Relaxed structures from a DFT study of the reaction SiH4(g) → SiH3* + H* (dissociative adsorption; SiH3 goes to the Ge atom and H to the Ga atom) at the two atoms of one dimer (bare Ge and bare Ga) on clean Ge(001)-2×1

They can include metastable forms and reference structures, such as a clean host or a free molecule. Learned potentials proposed many of the starting structures, and made any amorphous part.

A slab (GaGe111H36Si, net moment 1 μB), relaxed in r2SCAN+rVV10 with the first 64 atoms held:
149
Lattice="16.001 0 0 0 16.001 0 0 0 25" pbc="T T F"
H 2 0.829 6
H 6 0.829 6
H 10.001 0.829 6
H 14.001 0.829 6
H 2 3.171 6
H 6 3.171 6
H 10.001 3.171 6
H 14.001 3.171 6
H 2 4.829 6
H 6 4.829 6
H 10.001 4.829 6
H 14.001 4.829 6
H 2 7.171 6
H 6 7.171 6
H 10.001 7.171 6
H 14.001 7.171 6
H 2 8.83 6
H 6 8.83 6
H 10.001 8.83 6
H 14.001 8.83 6
H 2 11.172 6
H 6 11.172 6
H 10.001 11.172 6
H 14.001 11.172 6
H 2 12.83 6
H 6 12.83 6
H 10.001 12.83 6
H 14.001 12.83 6
H 2 15.172 6
H 6 15.172 6
H 10.001 15.172 6
H 14.001 15.172 6
Ge 2 2 7
Ge 6 2 7
Ge 10.001 2 7
Ge 14.001 2 7
Ge 2 6 7
Ge 6 6 7
Ge 10.001 6 7
Ge 14.001 6 7
Ge 2 10.001 7
Ge 6 10.001 7
Ge 10.001 10.001 7
Ge 14.001 10.001 7
Ge 2 14.001 7
Ge 6 14.001 7
Ge 10.001 14.001 7
Ge 14.001 14.001 7
Ge 0 2 8.414
Ge 4 2 8.414
Ge 8.001 2 8.414
Ge 12.001 2 8.414
Ge 0 6 8.414
Ge 4 6 8.414
Ge 8.001 6 8.414
Ge 12.001 6 8.414
Ge 0 10.001 8.414
Ge 4 10.001 8.414
Ge 8.001 10.001 8.414
Ge 12.001 10.001 8.414
Ge 0 14.001 8.414
Ge 4 14.001 8.414
Ge 8.001 14.001 8.414
Ge 12.001 14.001 8.414
Ge 4.063 0 9.822
Ge 7.987 0 9.825
Ge 12.065 0 9.823
Ge 15.988 0 9.825
Ge 4.016 3.998 9.822
Ge 7.945 4.001 9.829
Ge 12.01 3.999 9.824
Ge 15.944 3.997 9.816
Ge 4.067 8 9.823
Ge 7.986 8.001 9.832
Ge 12.045 8 9.829
Ge 15.983 8.001 9.827
Ge 4.016 12.002 9.821
Ge 7.945 12 9.828
Ge 12.011 12.002 9.823
Ge 15.944 12.005 9.816
Ge 2.033 0 11.144
Ge 10.034 0.001 11.143
Ge 1.971 3.998 11.139
Ge 2.033 8.001 11.14
Ge 1.971 12.002 11.139
Ge 9.975 4.012 11.161
Ge 10.022 8.001 11.173
Ge 9.974 11.988 11.16
Ge 6.027 0 11.327
Ge 14.031 0 11.329
Ge 5.97 4.002 11.326
Ge 13.978 3.987 11.309
Ge 6.027 8 11.338
Ge 14.015 8.001 11.325
Ge 5.97 11.999 11.325
Ge 13.978 12.016 11.309
Ge 1.998 2.001 12.533
Ge 9.996 1.999 12.535
Ge 2 5.998 12.525
Ge 2 10.003 12.528
Ge 1.998 14 12.531
Ge 9.995 14.002 12.532
Ge 9.968 6.004 12.568
Ge 9.967 9.997 12.569
Ge 5.993 2.001 12.783
Ge 14 2 12.789
Ge 6.004 5.99 12.794
Ge 14.015 5.982 12.76
Ge 6.004 10.01 12.792
Ge 14.014 10.021 12.759
Ge 5.993 14.001 12.784
Ge 14 14.002 12.791
Ge 11.916 1.841 14.132
Ge 3.91 1.874 14.127
Ge 0.084 2.129 14.128
Ge 8.075 2.122 14.125
Ge 0.087 5.866 14.114
Ge 8.072 5.91 14.148
Ge 11.959 5.981 14.123
Ge 3.912 6.13 14.117
Ge 3.914 9.873 14.118
Ge 11.958 10.024 14.123
Ge 0.086 10.134 14.115
Ge 8.07 10.089 14.148
Ge 0.086 13.87 14.127
Ge 8.076 13.878 14.123
Ge 3.909 14.129 14.127
Ge 11.914 14.163 14.131
Ge 0.985 0 14.913
Ge 8.978 0 14.915
Ge 10.952 3.929 14.903
Ge 3.012 4.005 14.913
Ge 0.983 8 14.894
Ge 3.012 11.998 14.913
Ge 10.95 12.076 14.904
Ga 10.987 8.003 15.084
Ge 8.534 7.999 15.374
Ge 3.375 0.001 15.738
Ge 0.618 4.003 15.737
Ge 8.577 4.003 15.727
Ge 3.37 8.001 15.728
Ge 0.619 11.997 15.738
Ge 8.573 11.998 15.725
Ge 11.37 0.001 15.753
H 14.077 7.988 16.283
H 11.761 7.986 17.026
Si 13.202 7.936 17.476
H 13.381 6.666 18.214
H 13.419 9.114 18.344

A slab (GaGe111H36Si, net moment 1 μB), relaxed in r2SCAN+rVV10 with the first 64 atoms held:
149
Lattice="16.001 0 0 0 16.001 0 0 0 25" pbc="T T F"
H 2 0.829 6
H 6 0.829 6
H 10.001 0.829 6
H 14.001 0.829 6
H 2 3.171 6
H 6 3.171 6
H 10.001 3.171 6
H 14.001 3.171 6
H 2 4.829 6
H 6 4.829 6
H 10.001 4.829 6
H 14.001 4.829 6
H 2 7.171 6
H 6 7.171 6
H 10.001 7.171 6
H 14.001 7.171 6
H 2 8.83 6
H 6 8.83 6
H 10.001 8.83 6
H 14.001 8.83 6
H 2 11.172 6
H 6 11.172 6
H 10.001 11.172 6
H 14.001 11.172 6
H 2 12.83 6
H 6 12.83 6
H 10.001 12.83 6
H 14.001 12.83 6
H 2 15.172 6
H 6 15.172 6
H 10.001 15.172 6
H 14.001 15.172 6
Ge 2 2 7
Ge 6 2 7
Ge 10.001 2 7
Ge 14.001 2 7
Ge 2 6 7
Ge 6 6 7
Ge 10.001 6 7
Ge 14.001 6 7
Ge 2 10.001 7
Ge 6 10.001 7
Ge 10.001 10.001 7
Ge 14.001 10.001 7
Ge 2 14.001 7
Ge 6 14.001 7
Ge 10.001 14.001 7
Ge 14.001 14.001 7
Ge 0 2 8.414
Ge 4 2 8.414
Ge 8.001 2 8.414
Ge 12.001 2 8.414
Ge 0 6 8.414
Ge 4 6 8.414
Ge 8.001 6 8.414
Ge 12.001 6 8.414
Ge 0 10.001 8.414
Ge 4 10.001 8.414
Ge 8.001 10.001 8.414
Ge 12.001 10.001 8.414
Ge 0 14.001 8.414
Ge 4 14.001 8.414
Ge 8.001 14.001 8.414
Ge 12.001 14.001 8.414
Ge 4.063 0 9.821
Ge 7.987 0.001 9.825
Ge 12.065 0 9.822
Ge 15.988 0 9.825
Ge 4.016 3.998 9.821
Ge 7.944 4.001 9.828
Ge 12.01 3.998 9.823
Ge 15.944 3.996 9.815
Ge 4.067 8.001 9.823
Ge 7.985 8.002 9.831
Ge 12.043 8.001 9.829
Ge 15.983 8.001 9.827
Ge 4.017 12.002 9.822
Ge 7.947 12 9.83
Ge 12.01 12.002 9.824
Ge 15.944 12.005 9.816
Ge 2.033 0.002 11.144
Ge 10.035 0.001 11.143
Ge 1.97 3.998 11.139
Ge 2.033 8.001 11.14
Ge 1.971 12.003 11.139
Ge 9.974 4.013 11.16
Ge 10.02 8.005 11.172
Ge 9.976 11.985 11.163
Ge 6.027 0 11.327
Ge 14.031 0 11.329
Ge 5.969 4.003 11.326
Ge 13.978 3.987 11.307
Ge 6.026 8 11.338
Ge 14.015 8.003 11.323
Ge 5.971 11.998 11.326
Ge 13.978 12.015 11.309
Ge 1.997 2.002 12.534
Ge 9.997 2 12.536
Ge 1.999 5.998 12.525
Ge 2.001 10.003 12.529
Ge 1.999 14.001 12.53
Ge 9.997 14.002 12.531
Ge 9.962 6.008 12.561
Ge 9.97 9.995 12.576
Ge 5.991 2.001 12.784
Ge 14 2 12.788
Ge 6.002 5.991 12.795
Ge 14.014 5.982 12.756
Ge 6.005 10.009 12.794
Ge 14.013 10.021 12.76
Ge 5.993 14.001 12.784
Ge 14 14.001 12.79
Ge 11.918 1.841 14.135
Ge 3.909 1.875 14.129
Ge 0.083 2.131 14.128
Ge 8.075 2.121 14.124
Ge 0.085 5.868 14.111
Ge 8.071 5.912 14.146
Ge 11.951 5.982 14.107
Ge 3.91 6.131 14.118
Ge 3.915 9.872 14.119
Ge 11.963 10.017 14.136
Ge 0.084 10.136 14.116
Ge 0.087 13.873 14.124
Ge 8.077 13.877 14.121
Ge 3.91 14.131 14.126
Ge 11.913 14.159 14.13
Ge 8.071 10.086 14.152
Ge 0.985 0.002 14.913
Ge 8.978 -0.001 14.912
Ge 10.951 3.928 14.899
Ge 3.008 4.006 14.914
Ge 0.978 8.002 14.893
Ge 3.015 11.999 14.911
Ge 10.95 12.072 14.904
Ga 10.993 7.997 15.096
Ge 8.539 7.997 15.377
Ge 3.374 0.002 15.74
Ge 0.613 4.007 15.737
Ge 8.576 4.003 15.721
Ge 3.365 8.002 15.73
Ge 0.622 12.002 15.734
Ge 8.574 11.997 15.725
Ge 11.368 -0.001 15.752
H 14.131 7.652 16.587
H 11.768 7.904 17.059
H 12.854 5.797 17.535
Si 13.054 7.261 17.526
H 13.317 7.78 18.888

A slab (GaGe111H36Si, net moment 1 μB), relaxed in r2SCAN+rVV10 with the first 64 atoms held:
149
Lattice="16.001 0 0 0 16.001 0 0 0 25" pbc="T T F"
H 2 0.829 6
H 6 0.829 6
H 10.001 0.829 6
H 14.001 0.829 6
H 2 3.171 6
H 6 3.171 6
H 10.001 3.171 6
H 14.001 3.171 6
H 2 4.829 6
H 6 4.829 6
H 10.001 4.829 6
H 14.001 4.829 6
H 2 7.171 6
H 6 7.171 6
H 10.001 7.171 6
H 14.001 7.171 6
H 2 8.83 6
H 6 8.83 6
H 10.001 8.83 6
H 14.001 8.83 6
H 2 11.172 6
H 6 11.172 6
H 10.001 11.172 6
H 14.001 11.172 6
H 2 12.83 6
H 6 12.83 6
H 10.001 12.83 6
H 14.001 12.83 6
H 2 15.172 6
H 6 15.172 6
H 10.001 15.172 6
H 14.001 15.172 6
Ge 2 2 7
Ge 6 2 7
Ge 10.001 2 7
Ge 14.001 2 7
Ge 2 6 7
Ge 6 6 7
Ge 10.001 6 7
Ge 14.001 6 7
Ge 2 10.001 7
Ge 6 10.001 7
Ge 10.001 10.001 7
Ge 14.001 10.001 7
Ge 2 14.001 7
Ge 6 14.001 7
Ge 10.001 14.001 7
Ge 14.001 14.001 7
Ge 0 2 8.414
Ge 4 2 8.414
Ge 8.001 2 8.414
Ge 12.001 2 8.414
Ge 0 6 8.414
Ge 4 6 8.414
Ge 8.001 6 8.414
Ge 12.001 6 8.414
Ge 0 10.001 8.414
Ge 4 10.001 8.414
Ge 8.001 10.001 8.414
Ge 12.001 10.001 8.414
Ge 0 14.001 8.414
Ge 4 14.001 8.414
Ge 8.001 14.001 8.414
Ge 12.001 14.001 8.414
Ge 4.063 0 9.821
Ge 7.987 0 9.824
Ge 12.065 0 9.822
Ge 15.988 0 9.824
Ge 4.016 3.998 9.821
Ge 7.946 4.001 9.829
Ge 12.01 3.999 9.824
Ge 15.944 3.996 9.816
Ge 4.066 8 9.824
Ge 7.987 8.001 9.832
Ge 12.045 8 9.829
Ge 15.982 8.001 9.828
Ge 4.015 12.002 9.821
Ge 7.944 12 9.828
Ge 12.01 12.002 9.823
Ge 15.944 12.005 9.816
Ge 2.033 0.001 11.143
Ge 10.034 0.002 11.143
Ge 1.97 3.999 11.14
Ge 2.032 8.001 11.141
Ge 1.97 12.001 11.14
Ge 9.976 4.015 11.162
Ge 10.023 8.003 11.174
Ge 9.974 11.99 11.159
Ge 6.027 0 11.327
Ge 14.03 0 11.329
Ge 5.969 4.002 11.324
Ge 13.978 3.986 11.309
Ge 6.027 8 11.337
Ge 14.015 8 11.327
Ge 5.969 11.999 11.324
Ge 13.978 12.015 11.308
Ge 1.999 2.001 12.532
Ge 9.996 2 12.536
Ge 1.999 5.999 12.528
Ge 1.999 10.002 12.53
Ge 1.998 14 12.529
Ge 9.995 14.003 12.531
Ge 9.971 6.007 12.572
Ge 9.97 10.001 12.57
Ge 5.992 2 12.783
Ge 14 1.999 12.789
Ge 6 5.99 12.791
Ge 14.017 5.979 12.762
Ge 6.001 10.011 12.79
Ge 14.015 10.022 12.76
Ge 5.993 14 12.783
Ge 14 14.001 12.79
Ge 11.916 1.834 14.133
Ge 3.91 1.874 14.127
Ge 0.085 2.128 14.126
Ge 8.074 2.121 14.125
Ge 0.087 5.864 14.119
Ge 8.068 5.905 14.143
Ge 11.964 5.967 14.13
Ge 3.911 6.13 14.118
Ge 3.913 9.872 14.118
Ge 11.961 10.023 14.127
Ge 0.084 10.133 14.119
Ge 8.069 10.093 14.144
Ge 0.086 13.87 14.125
Ge 8.077 13.877 14.122
Ge 3.909 14.129 14.126
Ge 11.913 14.159 14.128
Ge 0.986 -0.002 14.912
Ge 10.949 3.917 14.908
Ge 3.012 4.004 14.913
Ge 0.977 7.999 14.902
Ge 3.012 11.998 14.912
Ge 10.949 12.073 14.904
Ge 8.978 15.999 14.915
Ga 11.003 7.994 15.073
Ge 8.548 7.999 15.346
Ge 3.375 0 15.738
Ge 0.619 3.999 15.739
Ge 8.572 4.002 15.727
Ge 3.367 8.001 15.728
Ge 0.619 11.999 15.738
Ge 8.572 11.999 15.726
Ge 11.369 15.996 15.753
H 11.817 7.951 17.003
H 10.497 9.807 17.832
Si 11.141 8.534 18.224
H 10.156 7.545 18.707
H 12.219 8.764 19.214
